Relaxed structures: Zn0.25Cd0.75Se/Cd0.625Mg0.375S0.5625Se0.4375 on Zn0.25Cd0.75Se(001)

Each layer is strained to the substrate's lattice, and an alloy is one quasirandom cell.

Bulk Cd0.625Mg0.375S0.5625Se0.4375, strained in its (001) plane (10 Cd, 6 Mg, 9 S and 7 Se atoms), relaxed in r2SCAN+rVV10:
32
Lattice="8.4825 0 0 0 8.4825 0 0 0 11.4631" pbc="T T T"
Cd 4.257 4.23 0.598
Cd 4.2 0.024 0.67
Cd 8.467 4.162 0.694
Cd 0.049 0.083 0.764
Se 6.332 0.005 2.226
S 2.158 0.075 2.18
Se 2.155 4.177 2.204
Se 6.326 4.226 2.252
Mg 2.204 2.037 3.636
Cd 2.177 6.435 3.598
Mg 6.279 2.101 3.69
Mg 6.297 6.368 3.666
Se 0.016 2.035 4.993
S 4.224 2.03 5.025
S 4.281 6.435 5.07
Se 8.448 6.449 5.063
Mg 4.242 0.006 6.45
Cd 4.208 4.22 6.362
Cd 0.044 4.222 6.464
Mg 8.459 0.028 6.587
S 2.146 0.023 7.768
S 6.318 0.081 7.825
S 2.159 4.23 7.867
Se 6.333 4.17 7.935
Cd 2.179 6.394 9.202
Mg 6.353 2.018 9.342
Cd 2.13 2.101 9.271
Cd 6.307 6.453 9.263
S 4.28 2.097 10.654
S 8.447 2.093 10.651
Se 0.023 6.39 10.725
S 4.221 6.394 10.714

A superlattice of the two layers (32 Cd, 9 Mg, 12 S, 36 Se and 7 Zn atoms), relaxed in r2SCAN:
96
Lattice="8.4825 0 0 0 8.4825 0 0 0 35.1943" pbc="T T T"
Cd 4.166 4.239 0.713
Zn 0.054 0 0.832
Cd 0.068 4.226 0.782
Cd 4.187 8.475 0.75
Se 6.45 8.471 2.135
Se 6.336 4.25 2.2
Se 2.037 8.472 2.325
Se 2.141 4.244 2.411
Zn 2.109 2.098 3.682
Cd 6.36 2.1 3.698
Zn 2.108 6.378 3.709
Cd 6.362 6.381 3.738
Se 0.112 2.124 5.106
Se 4.119 2.11 5.101
Se 4.108 6.364 5.149
Se 0.123 6.357 5.157
Cd 0.065 0.022 6.694
Cd 4.176 0.018 6.704
Cd 0.057 4.217 6.711
Cd 4.167 4.215 6.716
Se 6.366 0.002 8.175
Se 6.364 4.238 8.21
Se 2.116 0.112 8.344
Se 2.101 4.118 8.378
Zn 2.102 2.095 9.791
Cd 6.396 2.102 9.785
Cd 2.101 6.372 9.768
Cd 6.403 6.381 9.772
Se 4.127 2.118 11.178
Se 0.128 2.007 11.275
Se 4.243 6.359 11.281
Se 0.021 6.477 11.38
Zn 0.076 0.028 12.777
Cd 4.167 0.028 12.796
Cd 0.067 4.212 12.758
Cd 4.155 4.209 12.791
Se 6.481 0.029 14.095
Se 6.363 4.235 14.218
Se 2.002 0.009 14.345
Se 2.099 4.243 14.449
Zn 2.08 2.104 15.718
Cd 6.389 2.09 15.725
Zn 2.073 6.39 15.723
Cd 6.404 6.413 15.696
Se 4.122 2.099 17.092
Se 4.132 6.399 17.079
Se 0.108 2.116 17.187
Se 0.108 6.381 17.192
Cd 4.205 4.254 18.626
Cd 4.163 0.004 18.693
Cd 0.076 0.011 18.783
Cd 0.026 4.246 18.75
Se 6.315 4.248 20.243
Se 6.328 8.477 20.212
S 2.154 0.057 20.251
Se 2.162 4.202 20.301
Mg 2.197 2.036 21.674
Mg 6.286 2.104 21.672
Cd 2.181 6.446 21.696
Mg 6.28 6.378 21.685
Se 0.002 2.029 23.012
S 4.241 2.031 23.031
S 4.303 6.45 23.129
Se 8.417 6.451 23.103
Cd 4.215 4.213 24.388
Mg 4.263 0.031 24.487
Cd 0.034 4.214 24.491
Mg 8.465 0.03 24.614
S 2.156 0.022 25.79
S 6.33 0.092 25.861
S 2.157 4.225 25.888
Se 6.33 4.168 25.971
Cd 2.186 6.39 27.232
Cd 2.134 2.098 27.301
Cd 6.304 6.457 27.292
Mg 6.352 2.025 27.372
S 4.288 2.096 28.691
S 8.441 2.084 28.671
Se 0.022 6.392 28.75
S 4.225 6.385 28.758
Cd 4.275 4.221 30.119
Cd 4.211 0.023 30.175
Cd 8.454 4.156 30.168
Cd 0.039 0.083 30.259
Se 6.336 0.013 31.747
S 2.154 0.082 31.665
Se 2.136 4.159 31.676
Se 6.354 4.221 31.779
Mg 2.189 2.038 33.118
Cd 2.158 6.424 33.051
Mg 6.306 2.097 33.224
Mg 6.316 6.376 33.179
S 4.207 2.108 34.488
S 4.256 6.365 34.493
Se 0.047 1.984 34.557
Se 8.48 6.484 34.584
